Relaxed crystal structures

NbSeOF7 (Pnma), relaxed in r2SCAN+rVV10:
{"group": "Pnma", "cell": {"a": 10.922, "b": 7.763, "c": 6.947}, "sites": [["Nb", "4c", 0.1539, 0.25, 0.2006], ["Se", "4c", 0.4996, 0.25, 0.7478], ["O", "4c", 0.0175, 0.25, 0.9853], ["F", "4c", 0.0156, 0.25, 0.3664], ["F", "4c", 0.2646, 0.25, 0.995], ["F", "4c", 0.2688, 0.25, 0.3941], ["F", "8d", 0.1022, 0.0886, 0.6939], ["F", "8d", 0.1411, 0.0056, 0.1924]]}

Nb2SeF14 (P21/c), relaxed in r2SCAN+rVV10:
{"group": "P2_1/c", "cell": {"a": 7.373, "b": 17.147, "c": 8.542, "beta": 104.18}, "sites": [["Nb", "4e", 0.2216, 0.0388, 0.343], ["Nb", "4e", 0.2367, 0.6819, 0.2199], ["Se", "4e", 0.1739, 0.1383, 0.8705], ["F", "4e", 0.0183, 0.6005, 0.173], ["F", "4e", 0.0245, 0.7474, 0.6548], ["F", "4e", 0.0451, 0.5426, 0.7494], ["F", "4e", 0.1834, 0.6788, 0.424], ["F", "4e", 0.1892, 0.0754, 0.123], ["F", "4e", 0.1824, 0.1696, 0.6841], ["F", "4e", 0.1988, 0.0126, 0.5472], ["F", "4e", 0.2246, 0.661, 0.0026], ["F", "4e", 0.3384, 0.2022, 0.9691], ["F", "4e", 0.3332, 0.0675, 0.8695], ["F", "4e", 0.35, 0.1303, 0.4125], ["F", "4e", 0.4051, 0.6006, 0.2865], ["F", "4e", 0.408, 0.7383, 0.7525], ["F", "4e", 0.4194, 0.5259, 0.8397]]}

SeF4 (P212121), relaxed in r2SCAN+rVV10:
{"group": "P2_12_12_1", "cell": {"a": 4.683, "b": 5.396, "c": 11.505}, "sites": [["Se", "4a", 0.1628, 0.0894, 0.125], ["F", "4a", 0.0266, 0.801, 0.1902], ["F", "4a", 0.0601, 0.9328, 0.72], ["F", "4a", 0.1417, 0.6502, 0.5603], ["F", "4a", 0.1822, 0.0932, 0.5225]]}

Nb2O2(Se2O5)(SeO3)2 (Pc), relaxed in r2SCAN+rVV10:
{"group": "Pc", "cell": {"a": 11.374, "b": 6.623, "c": 7.534, "beta": 109.34}, "sites": [["Nb", "2a", 0, 0.0014, 0], ["Nb", "2a", 0.3503, 0.4955, 0.8982], ["Se", "2a", 0.0102, 0.4518, 0.7429], ["Se", "2a", 0.339, 0.0489, 0.1586], ["Se", "2a", 0.6633, 0.4779, 0.4395], ["Se", "2a", 0.6714, 0.0717, 0.7812], ["O", "2a", 0.0031, 0.0796, 0.23], ["O", "2a", 0.0089, 0.2935, 0.5607], ["O", "2a", 0.1681, 0.4836, 0.8368], ["O", "2a", 0.184, 0.0067, 0.0581], ["O", "2a", 0.3347, 0.2098, 0.3351], ["O", "2a", 0.3583, 0.4201, 0.6723], ["O", "2a", 0.3608, 0.2104, 0.995], ["O", "2a", 0.5339, 0.4686, 0.5138], ["O", "2a", 0.585, 0.1009, 0.3336], ["O", "2a", 0.6807, 0.2464, 0.9718], ["O", "2a", 0.771, 0.4099, 0.6347], ["O", "2a", 0.8184, 0.0265, 0.3861], ["O", "2a", 0.9925, 0.2892, 0.9077]]}
